Relaxed crystal structures

IrPTe (Pbca), relaxed in r2SCAN:
{"group": "Pbca", "cell": {"a": 6.069, "b": 6.089, "c": 12.306}, "sites": [["Ir", "8c", 0.0208, 0.1739, 0.1418], ["P", "8c", 0.123, 0.5454, 0.1898], ["Te", "8c", 0.1197, 0.2112, 0.9271]]}

IrGeP (Pmn21), relaxed in r2SCAN:
{"group": "Pmn2_1", "cell": {"a": 2.904, "b": 5.389, "c": 6.101}, "sites": [["Ir", "2a", 0, 0.7734, 0], ["P", "2a", 0, 0.9185, 0.3678], ["Ge", "2a", 0, 0.5901, 0.6276]]}

RuAsP (Pmn21), relaxed in r2SCAN:
{"group": "Pmn2_1", "cell": {"a": 2.947, "b": 5.284, "c": 6.048}, "sites": [["Ru", "2a", 0, 0.7668, 0], ["P", "2a", 0, 0.9228, 0.3632], ["As", "2a", 0, 0.5881, 0.6231]]}

IrPTe (P213), relaxed in r2SCAN:
{"group": "P2_13", "cell": {"a": 6.063}, "sites": [["Ir", "4a", 0.9798, 0.9798, 0.9798], ["P", "4a", 0.3814, 0.3814, 0.3814], ["Te", "4a", 0.6206, 0.6206, 0.6206]]}

VRuP (F-43m), relaxed in r2SCAN:
{"group": "F-43m", "cell": {"a": 5.612}, "sites": [["V", "4a", 0, 0, 0], ["P", "4b", 0.5, 0.5, 0.5], ["Ru", "4c", 0.25, 0.25, 0.25]]}

GaGeP (P3m1), relaxed in r2SCAN:
{"group": "P3m1", "cell": {"a": 3.911, "c": 19.153}, "sites": [["Ge", "1a", 0, 0, 0], ["P", "1a", 0, 0, 0.123], ["Ga", "1b", "1/3", "2/3", 0.1637], ["P", "1b", "1/3", "2/3", 0.2863], ["Ga", "1c", "2/3", "1/3", 0.3272], ["P", "1c", "2/3", "1/3", 0.4497], ["Ga", "1a", 0, 0, 0.4905], ["P", "1a", 0, 0, 0.613], ["Ga", "1b", "1/3", "2/3", 0.6542], ["Ge", "1b", "1/3", "2/3", 0.7828], ["Ge", "1c", "2/3", "1/3", 0.8277], ["Ge", "1c", "2/3", "1/3", 0.9558]]}

PdAsP (Cc), relaxed in r2SCAN:
{"group": "Cc", "cell": {"a": 7.037, "b": 6.041, "c": 6.053, "beta": 120.83}, "sites": [["Pd", "4a", 0.25, 0.2384, 0], ["P", "4a", 0.1923, 0.8821, 0.8284], ["As", "4a", 0.81, 0.1205, 0.161]]}
